Relaxed crystal structures

Ag2MnSnS4 (Pmn21), relaxed in r2SCAN:
{"group": "Pmn2_1", "cell": {"a": 7.897, "b": 7.142, "c": 6.693}, "sites": [["Ag", "4b", 0.2526, 0.1721, 0], ["Mn", "2a", 0, 0.658, 0.0166], ["Sn", "2a", 0, 0.3367, 0.5131], ["S", "2a", 0, 0.3469, 0.1524], ["S", "2a", 0, 0.6465, 0.6559], ["S", "4b", 0.2496, 0.8318, 0.1219]]}

AgMnF3 (Pnma), relaxed in r2SCAN:
{"group": "Pnma", "cell": {"a": 5.788, "b": 8.096, "c": 5.7}, "sites": [["Ag", "4c", 0.0479, 0.25, 0.4859], ["Mn", "4a", 0, 0, 0], ["F", "4c", 0.4713, 0.25, 0.5993], ["F", "8d", 0.206, 0.5519, 0.7041]]}

AgMnCl3 (R3c), relaxed in r2SCAN:
{"group": "R3c", "cell": {"a": 6.643, "c": 17.331}, "sites": [["Ag", "6a", 0, 0, 0.293], ["Mn", "6a", 0, 0, 0.0101], ["Cl", "18b", 0.0492, 0.3395, 0.0886]]}

AgMn2BS4 (Pmn21), relaxed in r2SCAN:
{"group": "Pmn2_1", "cell": {"a": 7.619, "b": 6.349, "c": 6.222}, "sites": [["Mn", "4b", 0.252, 0.1838, 0.997], ["Ag", "2a", 0, 0.6498, -0.0013], ["B", "2a", 0, 0.3124, 0.5044], ["S", "2a", 0, 0.2925, 0.1923], ["S", "2a", 0, 0.6048, 0.5936], ["S", "4b", 0.2917, 0.8246, 0.1144]]}

AgMnSeI (Cc), relaxed in r2SCAN:
{"group": "Cc", "cell": {"a": 8.847, "b": 8.86, "c": 7.451, "beta": 124.3}, "sites": [["Mn", "4a", 0.104, 0.8907, 0], ["Ag", "4a", 0.659, 0.8307, 0.0005], ["Se", "4a", 0.001, 0.8947, 0.2459], ["I", "4a", 0.4867, 0.8732, 0.2502]]}

AgMnTeI (Cc), relaxed in r2SCAN:
{"group": "Cc", "cell": {"a": 9.141, "b": 9.143, "c": 7.821, "beta": 124.55}, "sites": [["Mn", "4a", 0.115, 0.8792, 0], ["Ag", "4a", 0.6446, 0.8466, 0.0014], ["Te", "4a", 0.0014, 0.8893, 0.2478], ["I", "4a", 0.4875, 0.8719, 0.2505]]}

Ag2MnTe2 (Cc), relaxed in r2SCAN:
{"group": "Cc", "cell": {"a": 9.031, "b": 9.136, "c": 7.958, "beta": 124.75}, "sites": [["Mn", "4a", 0.125, 0.8765, 0], ["Ag", "4a", 0.5886, 0.8782, -0.0745], ["Ag", "4a", 0.3689, 0.1221, -0.019], ["Te", "4a", -0.0179, 0.8952, 0.2231], ["Te", "4a", 0.4911, 0.85, 0.2204]]}

Ag2MnTe2 (Cc), relaxed in r2SCANh:
{"group": "Cc", "cell": {"a": 9.094, "b": 9.225, "c": 7.994, "beta": 124.87}, "sites": [["Mn", "4a", 0.125, 0.8765, 0], ["Ag", "4a", 0.5921, 0.8782, -0.068], ["Ag", "4a", 0.372, 0.122, -0.0135], ["Te", "4a", -0.0128, 0.8924, 0.2281], ["Te", "4a", 0.4913, 0.8527, 0.2252]]}

AgCuMnTe2 (Cc), relaxed in r2SCANh:
{"group": "Cc", "cell": {"a": 9.046, "b": 9.438, "c": 7.796, "beta": 125.64}, "sites": [["Mn", "4a", 0.125, 0.878, 0], ["Ag", "4a", 0.6338, 0.8798, -0.0257], ["Cu", "4a", 0.3482, 0.0251, -0.0805], ["Te", "4a", 0.0227, 0.8794, 0.2657], ["Te", "4a", 0.5009, 0.8641, 0.2519]]}

AgCuMnTe2 (Cc), relaxed in r2SCAN:
{"group": "Cc", "cell": {"a": 8.994, "b": 9.402, "c": 7.724, "beta": 125.56}, "sites": [["Mn", "4a", 0.125, 0.8801, 0], ["Ag", "4a", 0.6285, 0.8798, -0.0308], ["Cu", "4a", 0.3438, 0.0242, -0.0836], ["Te", "4a", 0.0166, 0.8797, 0.2609], ["Te", "4a", 0.4994, 0.8615, 0.2511]]}

Ag2MnS2 (Cc), relaxed in r2SCANh:
{"group": "Cc", "cell": {"a": 8.932, "b": 9.59, "c": 6.929, "beta": 130.89}, "sites": [["Mn", "4a", 0.125, 0.8763, 0], ["Ag", "4a", 0.7389, 0.7638, 0.0183], ["Ag", "4a", 0.5427, -0.0018, 0.0571], ["S", "4a", 0.0158, 0.9175, 0.2373], ["S", "4a", 0.4766, 0.8355, 0.2528]]}

LiAgMnTe2 (Fdd2), relaxed in r2SCANh:
{"group": "Fdd2", "cell": {"a": 9.167, "b": 9.277, "c": 12.965}, "sites": [["Li", "8a", 0, 0, 0], ["Ag", "8a", 0, 0, 0.2454], ["Mn", "8a", 0, 0, 0.4909], ["Te", "16b", 0.0098, 0.2519, 0.8726]]}

NaAgMnTe2 (Fdd2), relaxed in r2SCANh:
{"group": "Fdd2", "cell": {"a": 9.368, "b": 10.534, "c": 12.393}, "sites": [["Na", "8a", 0, 0, 0], ["Ag", "8a", 0, 0, 0.282], ["Mn", "8a", 0, 0, 0.5338], ["Te", "16b", 0.0124, 0.2793, 0.9138]]}

NaAgMnTe2 (Fdd2), relaxed in r2SCAN:
{"group": "Fdd2", "cell": {"a": 9.312, "b": 10.543, "c": 12.307}, "sites": [["Na", "8a", 0, 0, 0], ["Ag", "8a", 0, 0, 0.2837], ["Mn", "8a", 0, 0, 0.5333], ["Te", "16b", 0.014, 0.2788, 0.9151]]}
